Relaxed surfaces of YRhGa3Ge (I4/mmm)

Miller indices refer to the conventional cell with roughly a = 4.2 Å, c = 23.8 Å. A slab's termination, or an adsorbate's site, needn't be the most stable one. Unless it was free, the lattice is the bulk crystal's, which may come from another functional.

A (116) slab (30 Ga, 10 Ge, 10 Rh and 10 Y atoms), relaxed in r2SCAN:
60
Lattice="5.8586 0 0 0 15.1428 0 0 0 25.4267" pbc="T T F"
Ga 1.664 1.921 7.312
Ga 4.274 1.923 7.317
Ga 1.643 7.538 7.696
Ga 4.293 7.536 7.703
Rh 2.97 14.95 7.817
Y 2.965 4.681 7.856
Ga 1.439 13.075 7.925
Ga 4.5 13.073 7.918
Rh 0.04 0.142 7.957
Ge 0.039 5.545 8.223
Y 2.97 10.238 8.209
Ge 0.043 10.852 8.193
Ga 1.559 0.238 9.882
Ga 4.374 0.237 9.879
Ge 2.973 2.674 9.881
Y 0.04 2.932 9.956
Ge 2.962 7.793 10.043
Rh 0.036 13.228 10.133
Y 0.034 8.502 10.323
Rh 2.964 13.292 10.34
Ga 1.515 5.572 10.524
Ga 4.415 5.584 10.507
Ga 1.476 11.203 10.586
Ga 4.451 11.2 10.586
Ga 1.454 13.784 12.287
Ga 4.463 13.775 12.29
Y 2.976 1.277 12.435
Ge 0.049 1.33 12.488
Rh 2.958 11.492 12.598
Ga 1.527 4.098 12.7
Ga 4.432 4.089 12.664
Rh 0.031 11.733 12.692
Y 2.962 6.927 12.897
Ge 0.035 6.998 12.869
Ga 1.387 9.548 13.093
Ga 4.526 9.552 13.096
Ga 1.576 12.137 14.674
Ga 4.341 12.17 14.665
Ga 1.649 2.466 14.897
Ga 4.212 2.615 14.879
Y 0.056 14.819 14.919
Ge 2.99 14.783 14.877
Rh 2.958 10.016 15.087
Rh 0.021 10.252 15.227
Y 0.017 5.216 15.252
Ge 2.947 5.39 15.377
Ga 4.392 7.949 15.43
Ga 1.509 7.953 15.428
Ga 0.029 2.272 16.833
Ge 0.03 12.505 17.129
Y 2.971 12.996 17.133
Ga 3.842 0.768 17.183
Rh 0.02 8.161 17.332
Ga 4.462 10.272 17.448
Rh 2.947 8.331 17.538
Ga 1.433 10.265 17.457
Y 2.92 3.619 17.594
Ga 1.512 6.324 17.992
Ga 4.372 6.323 17.967
Ge 0.009 4.25 18.402

A (118) slab (30 Ga, 10 Ge, 10 Rh and 10 Y atoms), relaxed in r2SCAN:
60
Lattice="5.8586 0 0 2.9293 17.0109 0 0 0 25.9179" pbc="T T F"
Y 5.859 0.317 8.37
Ge 2.929 0.927 8.375
Ga 1.577 7.115 8.354
Ga 4.283 7.115 8.354
Ga 1.385 3.169 8.485
Ga 4.474 3.169 8.485
Ga 2.929 14.174 8.652
Rh 2.93 5.127 8.911
Rh 5.859 5.271 8.915
Ge 2.93 9.39 8.864
Y 5.859 9.546 9.206
Ga 4.511 12.314 9.542
Ga 7.207 12.312 9.541
Y 5.859 15.178 10.188
Rh 2.93 2.818 10.585
Ge 2.929 15.651 10.771
Ga 1.46 0.861 10.864
Ga 4.399 0.861 10.864
Rh 5.859 2.977 10.912
Ga 1.544 5.035 10.958
Ga 4.315 5.035 10.958
Ge 5.859 7.189 10.97
Ga 4.255 10.531 11.533
Ga 7.459 10.531 11.536
Y 2.93 7.777 11.566
Ge 5.859 12.822 12.031
Y 2.93 13.197 12.301
Ga 1.567 3.031 12.894
Ga 4.291 3.032 12.893
Rh 2.929 0.869 12.959
Rh 5.859 0.869 12.959
Ga 4.497 15.717 13.025
Ga 7.221 15.717 13.024
Y 5.858 5.552 13.617
Ge 2.929 5.927 13.887
Ga 4.533 8.218 14.385
Ga 7.187 8.218 14.382
Y 5.858 10.972 14.352
Ge 2.929 11.56 14.948
Ga 4.472 13.714 14.96
Ga 7.244 13.714 14.96
Rh 2.929 15.772 15.006
Ga 1.46 0.877 15.054
Ga 4.398 0.877 15.054
Ge 5.859 3.098 15.147
Rh 5.858 15.931 15.333
Y 2.929 3.571 15.73
Ga 1.581 6.437 16.377
Ga 4.277 6.435 16.376
Y 2.929 9.203 16.712
Rh 2.929 13.477 17.002
Rh 5.858 13.622 17.007
Ge 5.858 9.359 17.054
Ga 5.859 4.575 17.266
Ga 4.314 15.58 17.433
Ga 7.403 15.58 17.433
Ge 2.929 0.811 17.542
Y 5.859 1.421 17.548
Ga 4.505 11.634 17.563
Ga 7.211 11.634 17.564

A (001) slab (6 Ga, 2 Ge, 2 Rh and 2 Y atoms), relaxed in r2SCAN with the first 4 atoms held:
12
Lattice="4.1427 0 0 0 4.1427 0 0 0 25.3715" pbc="T T F"
Ga 2.071 0 12.264
Ga 0 2.071 12.264
Rh 0 0 13.816
Rh 2.071 2.071 13.816
Ga 2.071 0 7.499
Ga 0 2.071 7.499
Ge 0 0 9.54
Y 2.071 2.071 10.103
Ga 2.071 0 15.36
Ga 0 2.071 15.36
Y 2.071 2.071 17.544
Ge 0 0 17.691
